Relaxed structures from a DFT study of an adlayer of N(CH3)2 on Al-terminated θ-CuAl2(001)

They can include metastable forms and reference structures, such as a clean host or a free molecule. Learned potentials proposed many of the starting structures, and made any amorphous part.

A slab (Al64C6Cu24H18N3), relaxed in rev-vdW-DF2 with the first 48 atoms held:
115
Lattice="12.0884 0 0 0 12.0884 0 0 0 25" pbc="T T F"
Al 3.979 0.957 6
Al 10.023 0.957 6
Al 0.957 2.065 6
Al 7.001 2.065 6
Al 5.088 3.979 6
Al 11.132 3.979 6
Al 2.065 5.088 6
Al 8.11 5.088 6
Al 3.979 7.001 6
Al 10.023 7.001 6
Al 0.957 8.11 6
Al 7.001 8.11 6
Al 5.088 10.023 6
Al 11.132 10.023 6
Al 2.065 11.132 6
Al 8.11 11.132 6
Cu 0 0 7.218
Cu 6.044 0 7.218
Cu 3.022 3.022 7.218
Cu 9.066 3.022 7.218
Cu 0 6.044 7.218
Cu 6.044 6.044 7.218
Cu 3.022 9.066 7.218
Cu 9.066 9.066 7.218
Al 2.065 0.957 8.435
Al 8.11 0.957 8.435
Al 5.088 2.065 8.435
Al 11.132 2.065 8.435
Al 0.957 3.979 8.435
Al 7.001 3.979 8.435
Al 3.979 5.088 8.435
Al 10.023 5.088 8.435
Al 2.065 7.001 8.435
Al 8.11 7.001 8.435
Al 5.088 8.11 8.435
Al 11.132 8.11 8.435
Al 0.957 10.023 8.435
Al 7.001 10.023 8.435
Al 3.979 11.132 8.435
Al 10.023 11.132 8.435
Cu 0 0 9.653
Cu 6.044 0 9.653
Cu 3.022 3.022 9.653
Cu 9.066 3.022 9.653
Cu 0 6.044 9.653
Cu 6.044 6.044 9.653
Cu 3.022 9.066 9.653
Cu 9.066 9.066 9.653
Al 6.98 2.054 10.742
Al 11.162 4.008 10.743
Al 6.979 8.09 10.738
Al 5.093 9.99 10.749
Al 11.172 10.023 10.74
Al 3.989 0.936 10.799
Al 0.961 2.096 10.773
Al 5.083 3.943 10.759
Al 2.063 5.106 10.774
Al 0.999 8.115 10.83
Al 2.079 11.159 10.786
Al 10.005 0.969 10.898
Al 8.133 5.114 10.886
Al 3.968 7.015 10.891
Al 10.008 6.999 10.886
Al 8.143 11.133 10.898
Cu 12.054 0.106 12.137
Cu 3.009 2.962 12.087
Cu 3.023 9.072 12.083
Cu 6.098 12.009 12.129
Cu 9.104 3.066 12.172
Cu 6.006 6.003 12.18
Cu 0.042 6.161 12.173
Cu 9.024 9.045 12.174
Al 6.791 3.742 12.932
Al 3.856 5.056 12.932
Al 11.431 2.429 12.957
Al 11.306 8.354 12.967
Al 6.694 9.684 12.951
Al 2.112 0.9 13.093
Al 8.065 1.036 13.113
Al 10.126 5.118 13.119
Al 1.031 10.194 13.138
Al 3.986 11.128 13.057
Al 10.084 11.07 13.107
Al 4.985 1.877 13.207
Al 7.963 7.045 13.167
Al 1.218 4.289 13.324
Al 2.146 7.104 13.401
Al 4.804 7.915 13.478
N 9.074 0.003 14.549
N 9.052 6.062 14.583
H 10.709 1.349 14.89
H 7.818 4.334 14.91
H 10.272 7.792 14.945
H 7.432 10.75 14.875
N 3.463 7.571 14.984
H 2.874 9.612 15.143
H 4.046 5.561 15.41
C 8.202 11.293 15.444
C 9.946 0.791 15.453
C 8.312 5.139 15.477
C 9.809 6.956 15.492
C 3.155 8.77 15.792
C 3.81 6.499 15.937
H 9.352 1.514 16.039
H 10.605 6.403 16.019
H 8.794 10.555 16.014
H 7.541 5.68 16.052
H 10.479 0.121 16.151
H 9.008 4.654 16.184
H 9.128 7.401 16.24
H 7.677 11.954 16.155
H 4.031 9.078 16.393
H 4.692 6.787 16.541
H 2.316 8.567 16.481
H 2.97 6.297 16.625

A slab (Al64C6Cu24H18N3), relaxed in rev-vdW-DF2 with the first 48 atoms held:
115
Lattice="12.0884 0 0 0 12.0884 0 0 0 25" pbc="T T F"
Al 3.979 0.957 6
Al 10.023 0.957 6
Al 0.957 2.065 6
Al 7.001 2.065 6
Al 5.088 3.979 6
Al 11.132 3.979 6
Al 2.065 5.088 6
Al 8.11 5.088 6
Al 3.979 7.001 6
Al 10.023 7.001 6
Al 0.957 8.11 6
Al 7.001 8.11 6
Al 5.088 10.023 6
Al 11.132 10.023 6
Al 2.065 11.132 6
Al 8.11 11.132 6
Cu 0 0 7.218
Cu 6.044 0 7.218
Cu 3.022 3.022 7.218
Cu 9.066 3.022 7.218
Cu 0 6.044 7.218
Cu 6.044 6.044 7.218
Cu 3.022 9.066 7.218
Cu 9.066 9.066 7.218
Al 2.065 0.957 8.435
Al 8.11 0.957 8.435
Al 5.088 2.065 8.435
Al 11.132 2.065 8.435
Al 0.957 3.979 8.435
Al 7.001 3.979 8.435
Al 3.979 5.088 8.435
Al 10.023 5.088 8.435
Al 2.065 7.001 8.435
Al 8.11 7.001 8.435
Al 5.088 8.11 8.435
Al 11.132 8.11 8.435
Al 0.957 10.023 8.435
Al 7.001 10.023 8.435
Al 3.979 11.132 8.435
Al 10.023 11.132 8.435
Cu 0 0 9.653
Cu 6.044 0 9.653
Cu 3.022 3.022 9.653
Cu 9.066 3.022 9.653
Cu 0 6.044 9.653
Cu 6.044 6.044 9.653
Cu 3.022 9.066 9.653
Cu 9.066 9.066 9.653
Al 0.949 2.073 10.727
Al 5.095 10.015 10.726
Al 9.999 0.917 10.837
Al 7.014 2.096 10.761
Al 5.119 3.995 10.758
Al 11.133 3.976 10.787
Al 2.105 5.112 10.836
Al 8.12 5.097 10.818
Al 3.94 6.976 10.836
Al 10.013 6.992 10.818
Al 0.925 8.093 10.759
Al 7 8.113 10.787
Al 11.118 9.992 10.761
Al 8.133 11.172 10.836
Al 3.958 0.938 10.88
Al 2.085 11.15 10.88
Cu 6.027 0.056 12.147
Cu 3.078 3.021 12.144
Cu 9.096 2.993 12.13
Cu 0.022 6.015 12.13
Cu 6.023 6.074 12.129
Cu 2.966 9.067 12.145
Cu 9.037 9.096 12.13
Cu 0.017 12.032 12.147
Al 11.25 2.094 12.949
Al 5.32 2.311 12.94
Al 0.922 3.866 12.947
Al 5.122 8.222 12.946
Al 0.723 9.777 12.941
Al 6.883 9.995 12.949
Al 2.009 1.035 13.11
Al 8.047 1.016 13.132
Al 4.048 5.032 13.135
Al 10.004 5.103 13.098
Al 8.129 6.985 13.098
Al 2.001 7.051 13.134
Al 4.036 11.053 13.11
Al 10.084 11.075 13.131
Al 7.163 4.138 13.241
Al 10.969 7.95 13.242
N 3.022 0 14.555
N 9.065 0.001 14.598
N 3.026 6.042 14.602
H 4.653 1.356 14.903
H 1.393 10.731 14.903
H 10.339 1.701 14.963
H 1.363 4.719 14.968
H 4.689 7.364 14.966
H 7.792 10.389 14.963
C 3.886 0.795 15.459
C 9.845 0.877 15.506
C 2.165 5.247 15.51
C 3.887 6.836 15.51
C 8.286 11.213 15.506
C 2.159 11.293 15.459
H 10.622 0.303 16.04
H 3.287 1.52 16.038
H 2.759 10.569 16.04
H 7.509 11.787 16.04
H 2.759 4.494 16.058
H 3.295 7.589 16.058
H 4.418 0.131 16.164
H 9.176 1.35 16.247
H 1.665 5.908 16.24
H 4.387 6.174 16.238
H 8.955 10.74 16.246
H 1.627 11.957 16.164

A slab (Al64C8Cu24H24N4), relaxed in rev-vdW-DF2 with the first 48 atoms held:
124
Lattice="12.0884 0 0 0 12.0884 0 0 0 25" pbc="T T F"
Al 3.979 0.957 6
Al 10.023 0.957 6
Al 0.957 2.065 6
Al 7.001 2.065 6
Al 5.088 3.979 6
Al 11.132 3.979 6
Al 2.065 5.088 6
Al 8.11 5.088 6
Al 3.979 7.001 6
Al 10.023 7.001 6
Al 0.957 8.11 6
Al 7.001 8.11 6
Al 5.088 10.023 6
Al 11.132 10.023 6
Al 2.065 11.132 6
Al 8.11 11.132 6
Cu 0 0 7.218
Cu 6.044 0 7.218
Cu 3.022 3.022 7.218
Cu 9.066 3.022 7.218
Cu 0 6.044 7.218
Cu 6.044 6.044 7.218
Cu 3.022 9.066 7.218
Cu 9.066 9.066 7.218
Al 2.065 0.957 8.435
Al 8.11 0.957 8.435
Al 5.088 2.065 8.435
Al 11.132 2.065 8.435
Al 0.957 3.979 8.435
Al 7.001 3.979 8.435
Al 3.979 5.088 8.435
Al 10.023 5.088 8.435
Al 2.065 7.001 8.435
Al 8.11 7.001 8.435
Al 5.088 8.11 8.435
Al 11.132 8.11 8.435
Al 0.957 10.023 8.435
Al 7.001 10.023 8.435
Al 3.979 11.132 8.435
Al 10.023 11.132 8.435
Cu 0 0 9.653
Cu 6.044 0 9.653
Cu 3.022 3.022 9.653
Cu 9.066 3.022 9.653
Cu 0 6.044 9.653
Cu 6.044 6.044 9.653
Cu 3.022 9.066 9.653
Cu 9.066 9.066 9.653
Al 2.105 5.096 10.735
Al 8.158 5.09 10.747
Al 4 6.986 10.744
Al 10.028 6.992 10.742
Al 2.077 11.188 10.734
Al 9.983 0.944 10.771
Al 0.965 2.086 10.766
Al 6.994 2.06 10.755
Al 11.168 3.997 10.779
Al 6.971 8.109 10.836
Al 5.073 9.988 10.805
Al 8.065 11.158 10.811
Al 4.005 1.008 10.859
Al 5.095 3.954 10.902
Al 0.927 8.164 10.861
Al 11.106 10.021 10.895
Cu 3.043 3.038 12.089
Cu 9.14 2.974 12.093
Cu 0.032 6.119 12.106
Cu 3.031 9.01 12.15
Cu 6.087 5.999 12.151
Cu 8.985 9.155 12.227
Cu 5.977 12.07 12.199
Cu 11.987 12.07 12.162
Al 11.352 2.235 12.931
Al 2.275 6.729 12.906
Al 8.337 6.825 12.927
Al 7.099 3.947 12.96
Al 6.695 9.806 12.991
Al 3.769 11.261 12.964
Al 9.685 11.459 12.968
Al 1.959 1.018 13.122
Al 1.056 4.109 13.125
Al 11.037 8.093 13.107
Al 1.036 10.091 13.096
Al 10.184 4.996 13.179
Al 7.628 1.385 13.332
Al 4.785 7.669 13.299
Al 4.993 2.21 13.428
Al 4.126 4.869 13.454
N 0.018 9.075 14.545
N 8.774 0.344 14.6
N 5.786 8.792 14.615
H 10.103 1.997 14.894
H 1.357 7.429 14.879
H 7.373 7.385 14.942
H 10.793 10.714 14.865
H 7.319 10.926 14.941
N 4.51 3.583 14.981
H 4.095 10.064 14.952
H 2.506 2.887 15.164
H 6.485 4.288 15.381
C 0.801 8.195 15.442
C 11.333 9.954 15.446
C 9.628 1.186 15.469
C 6.711 8.06 15.508
C 4.91 9.58 15.512
C 8.019 11.552 15.512
C 3.334 3.229 15.801
C 5.573 3.984 15.919
H 10.418 0.594 15.961
H 1.53 8.781 16.029
H 10.603 9.37 16.035
H 0.13 7.66 16.138
H 7.347 8.757 16.08
H 5.474 10.359 16.052
H 12.008 10.486 16.141
H 8.694 10.893 16.085
H 7.425 0.063 16.226
H 6.143 7.437 16.223
H 9.013 1.668 16.251
H 4.438 8.915 16.259
H 2.981 4.097 16.39
H 3.586 2.414 16.505
H 5.242 4.84 16.539
H 5.84 3.151 16.596

A slab (Al64C8Cu24H24N4), relaxed in rev-vdW-DF2 with the first 48 atoms held:
124
Lattice="12.0884 0 0 0 12.0884 0 0 0 25" pbc="T T F"
Al 3.979 0.957 6
Al 10.023 0.957 6
Al 0.957 2.065 6
Al 7.001 2.065 6
Al 5.088 3.979 6
Al 11.132 3.979 6
Al 2.065 5.088 6
Al 8.11 5.088 6
Al 3.979 7.001 6
Al 10.023 7.001 6
Al 0.957 8.11 6
Al 7.001 8.11 6
Al 5.088 10.023 6
Al 11.132 10.023 6
Al 2.065 11.132 6
Al 8.11 11.132 6
Cu 0 0 7.218
Cu 6.044 0 7.218
Cu 3.022 3.022 7.218
Cu 9.066 3.022 7.218
Cu 0 6.044 7.218
Cu 6.044 6.044 7.218
Cu 3.022 9.066 7.218
Cu 9.066 9.066 7.218
Al 2.065 0.957 8.435
Al 8.11 0.957 8.435
Al 5.088 2.065 8.435
Al 11.132 2.065 8.435
Al 0.957 3.979 8.435
Al 7.001 3.979 8.435
Al 3.979 5.088 8.435
Al 10.023 5.088 8.435
Al 2.065 7.001 8.435
Al 8.11 7.001 8.435
Al 5.088 8.11 8.435
Al 11.132 8.11 8.435
Al 0.957 10.023 8.435
Al 7.001 10.023 8.435
Al 3.979 11.132 8.435
Al 10.023 11.132 8.435
Cu 0 0 9.653
Cu 6.044 0 9.653
Cu 3.022 3.022 9.653
Cu 9.066 3.022 9.653
Cu 0 6.044 9.653
Cu 6.044 6.044 9.653
Cu 3.022 9.066 9.653
Cu 9.066 9.066 9.653
Al 0.964 2.105 10.726
Al 8.149 5.08 10.726
Al 3.939 7.009 10.726
Al 11.123 9.983 10.726
Al 10.017 0.892 10.806
Al 3.972 0.976 10.82
Al 7.019 2.072 10.821
Al 5.151 3.973 10.806
Al 11.149 3.99 10.785
Al 2.054 5.105 10.785
Al 10.034 6.984 10.785
Al 0.939 8.098 10.785
Al 6.937 8.116 10.807
Al 5.069 10.017 10.821
Al 8.116 11.113 10.821
Al 2.072 11.196 10.807
Cu -0.001 0 12.12
Cu 9.097 2.923 12.144
Cu 3.119 3.052 12.145
Cu 0 6.045 12.123
Cu 6.045 6.043 12.121
Cu 8.967 9.037 12.145
Cu 2.993 9.166 12.145
Cu 6.044 0.002 12.261
Al 11.311 2.246 12.907
Al 3.798 5.267 12.908
Al 8.29 6.82 12.907
Al 0.777 9.843 12.907
Al 8.326 0.71 12.97
Al 5.333 2.283 12.971
Al 6.753 9.809 12.971
Al 3.764 11.381 12.971
Al 1.784 1.319 13.212
Al 1.095 4.102 13.214
Al 7.364 4.256 13.212
Al 10.147 4.948 13.215
Al 1.943 7.141 13.214
Al 4.726 7.83 13.211
Al 10.992 7.987 13.215
Al 10.303 10.77 13.213
N 2.765 0.238 14.58
N 6.278 3.28 14.579
N 5.809 8.81 14.579
N 9.323 11.854 14.58
H 10.973 1.1 14.881
H 4.262 1.703 14.919
H 7.702 1.743 14.924
H 4.965 4.947 14.878
H 7.146 7.163 14.882
H 4.354 10.318 14.919
H 7.813 10.401 14.921
H 1.124 10.98 14.884
C 10.187 0.586 15.456
C 3.629 1.011 15.49
C 7.04 2.41 15.493
C 5.465 4.153 15.454
C 6.627 7.946 15.457
C 5.038 9.676 15.491
C 8.457 11.084 15.491
C 1.902 11.506 15.459
H 9.606 1.346 16.006
H 4.694 3.582 15.999
H 7.382 8.527 16.013
H 2.486 10.757 16.019
H 4.283 0.347 16.083
H 6.366 1.787 16.108
H 5.704 10.322 16.09
H 7.813 11.751 16.092
H 1.38 0.066 16.187
H 3.018 1.615 16.186
H 7.672 3.014 16.169
H 6.114 4.654 16.195
H 5.979 7.43 16.19
H 4.426 9.067 16.18
H 9.066 10.471 16.18
H 10.698 12.029 16.194

A slab (Al64C8Cu24H24N4), relaxed in rev-vdW-DF2 with the first 48 atoms held:
124
Lattice="12.0884 0 0 0 12.0884 0 0 0 25" pbc="T T F"
Al 3.979 0.957 6
Al 10.023 0.957 6
Al 0.957 2.065 6
Al 7.001 2.065 6
Al 5.088 3.979 6
Al 11.132 3.979 6
Al 2.065 5.088 6
Al 8.11 5.088 6
Al 3.979 7.001 6
Al 10.023 7.001 6
Al 0.957 8.11 6
Al 7.001 8.11 6
Al 5.088 10.023 6
Al 11.132 10.023 6
Al 2.065 11.132 6
Al 8.11 11.132 6
Cu 0 0 7.218
Cu 6.044 0 7.218
Cu 3.022 3.022 7.218
Cu 9.066 3.022 7.218
Cu 0 6.044 7.218
Cu 6.044 6.044 7.218
Cu 3.022 9.066 7.218
Cu 9.066 9.066 7.218
Al 2.065 0.957 8.435
Al 8.11 0.957 8.435
Al 5.088 2.065 8.435
Al 11.132 2.065 8.435
Al 0.957 3.979 8.435
Al 7.001 3.979 8.435
Al 3.979 5.088 8.435
Al 10.023 5.088 8.435
Al 2.065 7.001 8.435
Al 8.11 7.001 8.435
Al 5.088 8.11 8.435
Al 11.132 8.11 8.435
Al 0.957 10.023 8.435
Al 7.001 10.023 8.435
Al 3.979 11.132 8.435
Al 10.023 11.132 8.435
Cu 0 0 9.653
Cu 6.044 0 9.653
Cu 3.022 3.022 9.653
Cu 9.066 3.022 9.653
Cu 0 6.044 9.653
Cu 6.044 6.044 9.653
Cu 3.022 9.066 9.653
Cu 9.066 9.066 9.653
Al 6.991 2.047 10.736
Al 5.101 3.935 10.719
Al 11.165 4.001 10.741
Al 6.991 8.092 10.737
Al 5.101 9.979 10.718
Al 11.166 10.044 10.739
Al 0.982 2.084 10.793
Al 2.072 5.114 10.753
Al 0.983 8.127 10.794
Al 2.072 11.158 10.752
Al 3.982 0.957 10.873
Al 10.017 0.981 10.916
Al 8.132 5.107 10.912
Al 3.982 7.001 10.873
Al 10.016 7.026 10.916
Al 8.132 11.152 10.911
Cu 3.008 2.957 12.062
Cu 3.008 9.001 12.062
Cu 0.029 0.165 12.176
Cu 9.066 3.049 12.192
Cu 6.035 5.996 12.172
Cu 0.026 6.208 12.177
Cu 9.067 9.096 12.191
Cu 6.034 12.04 12.172
Al 6.684 3.659 12.942
Al 3.889 5.031 12.901
Al 6.682 9.706 12.943
Al 3.888 11.075 12.901
Al 11.435 2.441 12.982
Al 11.433 8.486 12.981
Al 10.108 5.119 13.107
Al 10.117 11.163 13.108
Al 7.98 1.036 13.163
Al 7.977 7.088 13.167
Al 1.205 4.319 13.26
Al 1.204 10.363 13.259
Al 2.177 1.012 13.41
Al 2.177 7.054 13.409
Al 4.829 1.849 13.458
Al 4.829 7.893 13.458
N 9.056 0.031 14.568
N 9.05 6.079 14.57
H 10.343 1.709 14.918
H 7.701 4.442 14.883
H 10.375 7.728 14.918
H 7.755 10.444 14.881
N 3.52 1.486 14.983
N 3.52 7.529 14.983
H 2.89 3.507 15.169
H 2.888 9.55 15.169
H 4.2 5.546 15.367
H 4.199 11.59 15.367
C 9.836 0.906 15.475
C 8.282 5.178 15.46
C 9.842 6.944 15.476
C 8.295 11.21 15.457
C 3.207 2.669 15.807
C 3.206 8.713 15.806
C 3.903 0.41 15.915
C 3.903 6.454 15.915
H 10.602 0.326 16.019
H 10.587 6.351 16.035
H 8.967 4.615 16.12
H 7.578 5.754 16.086
H 8.983 10.682 16.142
H 7.559 11.773 16.058
H 9.166 1.388 16.209
H 9.176 7.45 16.199
H 4.089 2.993 16.392
H 4.087 9.037 16.392
H 4.762 0.724 16.54
H 2.387 2.445 16.514
H 4.761 6.769 16.54
H 2.386 8.488 16.513
H 3.064 0.148 16.587
H 3.064 6.191 16.586

A slab (Al64C8Cu24H24N4), relaxed in rev-vdW-DF2 with the first 48 atoms held:
124
Lattice="12.0884 0 0 0 12.0884 0 0 0 25" pbc="T T F"
Al 3.979 0.957 6
Al 10.023 0.957 6
Al 0.957 2.065 6
Al 7.001 2.065 6
Al 5.088 3.979 6
Al 11.132 3.979 6
Al 2.065 5.088 6
Al 8.11 5.088 6
Al 3.979 7.001 6
Al 10.023 7.001 6
Al 0.957 8.11 6
Al 7.001 8.11 6
Al 5.088 10.023 6
Al 11.132 10.023 6
Al 2.065 11.132 6
Al 8.11 11.132 6
Cu 0 0 7.218
Cu 6.044 0 7.218
Cu 3.022 3.022 7.218
Cu 9.066 3.022 7.218
Cu 0 6.044 7.218
Cu 6.044 6.044 7.218
Cu 3.022 9.066 7.218
Cu 9.066 9.066 7.218
Al 2.065 0.957 8.435
Al 8.11 0.957 8.435
Al 5.088 2.065 8.435
Al 11.132 2.065 8.435
Al 0.957 3.979 8.435
Al 7.001 3.979 8.435
Al 3.979 5.088 8.435
Al 10.023 5.088 8.435
Al 2.065 7.001 8.435
Al 8.11 7.001 8.435
Al 5.088 8.11 8.435
Al 11.132 8.11 8.435
Al 0.957 10.023 8.435
Al 7.001 10.023 8.435
Al 3.979 11.132 8.435
Al 10.023 11.132 8.435
Cu 0 0 9.653
Cu 6.044 0 9.653
Cu 3.022 3.022 9.653
Cu 9.066 3.022 9.653
Cu 0 6.044 9.653
Cu 6.044 6.044 9.653
Cu 3.022 9.066 9.653
Cu 9.066 9.066 9.653
Al 3.957 0.956 10.743
Al 11.154 3.972 10.733
Al 8.139 5.07 10.74
Al 3.947 6.995 10.697
Al 11.159 9.998 10.73
Al 0.985 2.101 10.76
Al 2.009 5.118 10.828
Al 10.009 6.982 10.767
Al 0.971 8.117 10.838
Al 6.948 8.092 10.83
Al 5.068 9.99 10.825
Al 8.132 11.107 10.814
Al 2.049 11.157 10.802
Al 10.048 0.907 10.851
Al 6.985 2.054 10.863
Al 5.118 3.946 10.859
Cu 0.026 0.098 12.137
Cu 6.065 6.007 12.139
Cu 12.064 6.102 12.067
Cu 9.121 2.887 12.152
Cu 2.989 3.133 12.173
Cu 8.972 9.046 12.163
Cu 2.968 9.099 12.154
Cu 6.078 12.05 12.206
Al 3.79 5.329 12.84
Al 8.304 6.769 12.943
Al 3.815 11.328 12.946
Al 8.325 0.687 12.976
Al 11.514 2.435 12.952
Al 11.137 8.188 13.009
Al 6.723 9.768 12.984
Al 4.971 2.014 13.107
Al 7.132 3.953 13.086
Al 10.124 4.929 13.127
Al 0.949 10.084 13.146
Al 2.036 1.114 13.203
Al 4.672 7.785 13.249
Al 10.361 10.841 13.194
Al 1.812 7.137 13.457
Al 1.11 4.455 13.55
N 6.055 2.995 14.531
N 5.756 8.796 14.596
N 9.327 11.851 14.565
H 4.947 4.787 14.814
H 7.191 1.232 14.904
H 10.695 1.382 14.864
H 7.119 7.171 14.904
H 8.057 10.181 14.883
H 4.26 10.293 14.953
N 1.316 5.909 15.052
H 11.313 6.322 15.088
C 10.114 0.652 15.447
C 5.329 3.941 15.404
C 6.769 2.088 15.451
C 6.562 7.926 15.481
C 4.989 9.677 15.504
C 8.557 10.97 15.464
H 3.349 5.676 15.587
C 0.061 6.163 15.785
H 4.485 3.448 15.917
H 7.582 2.617 15.979
H 7.802 11.535 16.038
H 10.827 0.066 16.053
H 9.452 1.214 16.128
C 2.366 5.728 16.069
H 7.284 8.51 16.078
H 5.66 10.353 16.062
H 6.069 1.674 16.2
H 6.012 4.362 16.165
H 5.902 7.38 16.18
H 4.415 9.072 16.231
H 9.233 10.468 16.18
H 11.893 5.308 16.437
H 0.157 7.066 16.417
H 2.201 4.805 16.656
H 2.376 6.582 16.772

A slab (Al64C10Cu24H30N5), relaxed in rev-vdW-DF2 with the first 48 atoms held:
133
Lattice="12.0884 0 0 0 12.0884 0 0 0 25" pbc="T T F"
Al 3.979 0.957 6
Al 10.023 0.957 6
Al 0.957 2.065 6
Al 7.001 2.065 6
Al 5.088 3.979 6
Al 11.132 3.979 6
Al 2.065 5.088 6
Al 8.11 5.088 6
Al 3.979 7.001 6
Al 10.023 7.001 6
Al 0.957 8.11 6
Al 7.001 8.11 6
Al 5.088 10.023 6
Al 11.132 10.023 6
Al 2.065 11.132 6
Al 8.11 11.132 6
Cu 0 0 7.218
Cu 6.044 0 7.218
Cu 3.022 3.022 7.218
Cu 9.066 3.022 7.218
Cu 0 6.044 7.218
Cu 6.044 6.044 7.218
Cu 3.022 9.066 7.218
Cu 9.066 9.066 7.218
Al 2.065 0.957 8.435
Al 8.11 0.957 8.435
Al 5.088 2.065 8.435
Al 11.132 2.065 8.435
Al 0.957 3.979 8.435
Al 7.001 3.979 8.435
Al 3.979 5.088 8.435
Al 10.023 5.088 8.435
Al 2.065 7.001 8.435
Al 8.11 7.001 8.435
Al 5.088 8.11 8.435
Al 11.132 8.11 8.435
Al 0.957 10.023 8.435
Al 7.001 10.023 8.435
Al 3.979 11.132 8.435
Al 10.023 11.132 8.435
Cu 0 0 9.653
Cu 6.044 0 9.653
Cu 3.022 3.022 9.653
Cu 9.066 3.022 9.653
Cu 0 6.044 9.653
Cu 6.044 6.044 9.653
Cu 3.022 9.066 9.653
Cu 9.066 9.066 9.653
Al 3.937 0.933 10.698
Al 11.148 3.989 10.722
Al 3.966 7.017 10.734
Al 0.958 8.158 10.723
Al 11.146 10.026 10.704
Al 10.03 0.923 10.822
Al 6.969 2.04 10.836
Al 0.956 2.116 10.762
Al 5.101 3.944 10.82
Al 2.055 5.142 10.771
Al 8.15 5.071 10.817
Al 6.967 8.086 10.81
Al 5.092 9.984 10.806
Al 8.158 11.105 10.834
Al 10.025 6.983 10.852
Al 2.014 11.138 10.851
Cu 0.027 0.055 12.142
Cu 3.017 3.115 12.093
Cu 0.009 6.131 12.097
Cu 2.962 9.176 12.139
Cu 9.03 2.983 12.193
Cu 6.065 6.003 12.195
Cu 9.034 9.004 12.189
Cu 6.129 12.037 12.184
Al 11.313 2.271 12.909
Al 3.79 5.281 12.911
Al 11.44 8.388 12.881
Al 3.874 11.327 12.899
Al 8.357 0.732 12.982
Al 6.804 3.763 12.982
Al 8.283 6.77 12.978
Al 6.785 9.772 12.972
Al 2.044 1.111 13.083
Al 4.772 1.805 13.171
Al 1.056 4.165 13.198
Al 10.356 4.848 13.19
Al 1.96 7.175 13.17
Al 4.703 7.84 13.226
Al 10.373 10.835 13.207
Al 1.118 10.344 13.599
N 5.794 2.812 14.568
N 9.31 5.861 14.563
N 5.747 8.861 14.585
N 9.349 11.871 14.576
H 7.066 1.139 14.869
H 10.921 1.208 14.9
H 8.109 4.142 14.904
H 4.399 4.409 14.914
H 7.126 7.281 14.921
H 10.577 7.566 14.857
H 4.155 10.268 14.909
H 7.905 10.348 14.904
C 10.063 6.786 15.439
C 10.163 0.642 15.465
C 6.559 1.917 15.458
C 5.019 3.689 15.471
C 8.573 4.962 15.473
C 6.543 8.015 15.495
C 4.964 9.762 15.462
N 1.202 10.492 15.454
C 8.548 11.026 15.482
H 1.477 0.49 15.614
H 0.844 8.432 15.718
H 5.605 10.53 15.928
H 9.529 1.362 16.012
H 7.793 5.502 16.039
H 10.825 6.24 16.024
H 7.307 2.472 16.053
H 4.338 3.092 16.103
H 5.693 4.269 16.128
H 9.38 7.296 16.142
H 7.234 8.618 16.11
H 9.209 10.402 16.112
H 7.914 11.637 16.149
H 10.712 0.022 16.195
H 5.877 1.4 16.158
H 9.269 4.5 16.199
H 5.879 7.45 16.175
C 1.555 11.661 16.223
H 4.474 9.179 16.262
C 1.144 9.319 16.3
H 2.596 11.625 16.623
H 2.122 9.084 16.779
H 0.411 9.448 17.127
H 0.885 11.786 17.102
